Relaxed point defects in Cu2Ga2TeSe3 (C2)

Each is one defect in a periodic cell, named by the atoms that it adds and removes. Nearby atoms may have rearranged, and its site needn't be the most stable one. Unless it was free, the lattice is the bulk crystal's, which may come from another functional.

One interstitial H atom (Cu12Ga12HSe18Te6, charge +1), loosely relaxed in r2SCAN:
49
Lattice="3.768 -8.5615 5.1347 3.768 8.5615 5.1347 -5.1117 0 10.2456" pbc="T T T"
Se 1.213 1.352 3.584
Se 1.254 -4.208 3.834
Cu -0.588 -0.051 4.461
H 1.745 2.263 4.724
Cu 1.77 -2.87 5.783
Cu 1.909 3.187 6.281
Se -0.017 -1.361 6.389
Ga 4.372 -5.479 6.952
Ga 4.446 0.124 7.079
Ga 4.417 5.833 7.121
Se 2.49 -4.16 7.679
Se 2.516 1.468 7.73
Se 2.509 7.247 7.663
Ga 0.588 -5.591 8.235
Ga 0.564 0.105 8.26
Ga 0.582 5.885 8.285
Se -1.304 -4.22 8.941
Se 5.018 -1.341 8.96
Se -1.309 1.501 8.954
Cu 3.218 -2.831 9.54
Cu -3.101 -0.014 9.533
Cu 3.22 2.86 9.564
Te 1.232 -7.127 10.236
Te 1.211 -1.443 10.238
Te 1.224 4.285 10.228
Cu -0.773 -2.899 10.892
Cu 5.547 -0.009 10.91
Cu -0.767 2.845 10.882
Se 3.701 -4.123 11.54
Se -2.567 -1.381 11.462
Se 3.766 1.508 11.499
Ga 1.851 -5.584 12.236
Ga 1.884 0.125 12.202
Ga 1.853 5.826 12.225
Se -0.052 -4.177 12.796
Se -0.03 1.535 12.763
Se -0.056 7.231 12.793
Ga -1.964 -5.573 13.343
Ga -1.823 0.021 13.299
Ga -1.978 5.852 13.36
Se 2.451 -1.317 14.1
Cu 0.674 -2.853 14.671
Cu 0.685 2.818 14.662
Te -1.339 -7.149 15.318
Te -1.29 4.287 15.34
Te -1.332 -1.45 15.362
Cu 3.001 0 16.05
Se 1.225 -4.19 16.617
Se 1.205 1.509 16.62

One interstitial H atom (Cu12Ga12HSe18Te6, charge -1), loosely relaxed in r2SCAN:
49
Lattice="3.768 -8.5615 5.1347 3.768 8.5615 5.1347 -5.1117 0 10.2456" pbc="T T T"
Se 1.191 1.458 3.879
Cu -0.621 -0.033 4.489
Te 3.734 -7.192 5.131
Te 3.773 -1.463 5.182
Cu 1.821 2.901 5.737
Cu 1.796 -2.93 5.8
Se 0.037 -1.382 6.395
Ga 4.337 5.773 7.045
Ga 4.378 -5.648 7.125
Ga 4.344 0.135 7.182
Se 2.47 -4.241 7.716
Se 2.448 1.581 7.671
Se 2.465 7.207 7.718
Ga 0.581 0.133 8.246
Ga 0.573 -5.647 8.323
Ga 0.563 5.794 8.264
Se -1.315 -4.257 8.996
Se -1.281 1.528 8.99
Se 4.96 4.348 8.976
Se 4.878 -1.321 9.057
Cu 3.135 -2.895 9.61
Cu 3.164 2.843 9.6
Cu -3.041 0.036 9.69
Te 1.096 -7.239 10.307
Te 1.154 -1.43 10.251
Te 1.195 4.291 10.304
Cu -0.826 -2.883 10.932
Cu 5.484 -0.023 10.99
Cu -0.758 2.783 10.975
Se 3.709 -4.247 11.534
Se -2.602 -1.378 11.59
Se 3.697 1.492 11.56
Ga 1.813 -5.626 12.233
Ga 1.81 0.094 12.26
Ga 1.928 5.828 12.288
Se -0.103 -4.221 12.803
Se -0.09 1.492 12.878
Se 0.176 7.278 12.929
Ga -2.024 -5.594 13.412
Ga -2.006 0.081 13.454
Se 2.424 -1.418 14.084
Cu 0.619 -2.956 14.709
Cu 0.53 2.924 14.739
Te -1.443 4.452 15.183
Cu 2.748 -0.183 16.178
Se 1.151 -4.337 16.626
Se 1.093 1.557 16.675
H 1.465 -1.399 16.824
Ga 1.674 -2.355 18.074

One interstitial H atom (Cu12Ga12HSe18Te6, atomic moments summing to 0.8 μB), loosely relaxed in r2SCAN:
49
Lattice="3.768 -8.5615 5.1347 3.768 8.5615 5.1347 -5.1117 0 10.2456" pbc="T T T"
Se 1.218 -4.207 3.809
Se 1.245 1.455 3.898
Cu -0.597 -0.008 4.415
Te 3.771 -1.434 5.14
Te 3.728 4.272 5.103
Te 3.825 -6.969 5.315
Cu 1.669 -2.77 5.678
Cu 1.778 2.788 5.841
Se -0.092 -1.303 6.4
Se -0.022 4.324 6.459
Ga 4.408 0.154 7.114
Ga 4.412 5.821 7.075
Ga 4.434 -5.262 7.466
Se 2.217 -4.127 7.563
Se 2.493 1.523 7.735
Se 2.502 7.236 7.66
Ga 0.446 -5.567 8.277
Ga 0.599 0.095 8.288
Ga 0.592 5.854 8.278
H 4.59 -4.141 8.806
Se 5.076 -1.265 8.992
Se -1.298 1.478 9.011
Cu 3.455 -3.064 9.412
Cu 3.202 2.857 9.61
Cu -3.178 0.069 9.655
Te 1.203 -7.101 10.238
Te 1.34 -1.541 10.209
Te 1.219 4.308 10.276
Cu -0.732 -2.865 10.911
Cu 5.606 0.088 10.939
Cu -0.76 2.848 10.932
Se -2.548 -1.363 11.51
Se 3.715 1.496 11.544
Ga 1.852 0.073 12.213
Ga 1.842 -5.603 12.279
Ga 1.803 5.875 12.275
Se -0.06 -4.181 12.823
Se -0.062 1.485 12.795
Se -0.058 7.328 12.855
Ga -1.985 0.107 13.386
Ga -1.929 5.878 13.36
Ga -1.946 -5.596 13.47
Se 2.459 -1.339 14.121
Se 2.344 4.368 14.14
Cu 0.668 -2.854 14.695
Cu 0.592 2.8 14.715
Cu 2.984 0.025 16.06
Se 1.258 -4.152 16.635
Se 1.195 1.528 16.689

One Ga vacancy (Cu16Ga15Se24Te8), relaxed in r2SCAN:
63
Lattice="-5.1117 0 10.2456 2.5558 -11.4154 -5.1228 17.7593 -22.8308 -10.2217" pbc="T T T"
Se 19.071 -29.979 -12.884
Ga 17.154 -31.191 -12.233
Cu 13.426 -25.684 -10.89
Te 17.739 -32.827 -10.245
Te 17.759 -27.171 -10.229
Cu 15.826 -22.778 -9.563
Cu 15.734 -28.571 -9.543
Se 13.945 -27.051 -8.948
Se 13.942 -21.349 -8.933
Ga 12.025 -22.693 -8.228
Se 16.472 -24.159 -7.653
Se 10.107 -21.309 -7.661
Se 16.444 -29.876 -7.635
Ga 8.209 -17.082 -7.225
Ga 14.563 -25.572 -7.075
Ga 14.582 -31.358 -6.963
Se 12.654 -24.194 -6.367
Se 12.622 -18.498 -6.362
Se 6.328 -15.672 -6.394
Cu 10.863 -25.713 -5.784
Cu 10.824 -20.01 -5.76
Te 15.172 -27.138 -5.076
Te 8.814 -18.575 -5.133
Te 8.85 -12.859 -5.098
Cu 6.841 -14.301 -4.452
Cu 13.158 -28.583 -4.355
Cu 13.184 -22.837 -4.422
Se 11.384 -27.034 -3.821
Se 11.393 -21.332 -3.8
Se 5.068 -12.764 -3.823
Ga 9.501 -22.717 -3.107
Ga 9.484 -17.045 -3.139
Ga 3.183 -14.155 -3.14
Se 7.578 -15.611 -2.552
Se 13.898 -24.118 -2.498
Se 7.579 -21.311 -2.537
Ga 5.657 -17.028 -1.993
Ga 12.006 -25.564 -1.942
Ga 5.577 -11.25 -1.901
Se 3.775 -15.627 -1.258
Se 3.73 -9.896 -1.344
Se 10.118 -24.172 -1.209
Se 10.103 -18.48 -1.247
Cu 1.946 -5.829 -0.793
Cu 2.048 -11.404 -0.662
Cu 8.324 -20.002 -0.642
Te 6.316 -18.569 0.015
Te 6.324 -12.868 0.029
Cu 4.281 -8.681 0.624
Cu 4.322 -14.287 0.704
Se 2.503 -12.791 1.288
Se 2.503 -7.097 1.254
Ga 6.923 -17.005 2.026
Ga 0.6 -14.16 2.025
Ga 0.587 -8.453 1.989
Se 5.029 -15.593 2.602
Ga 3.098 -11.298 3.151
Se 1.207 -9.913 3.88
Cu -0.678 -11.354 4.519
Cu -0.543 -5.748 4.507
Te -2.528 -9.832 5.375
Cu 1.712 -8.502 5.839
Se -0.116 -7.113 6.387
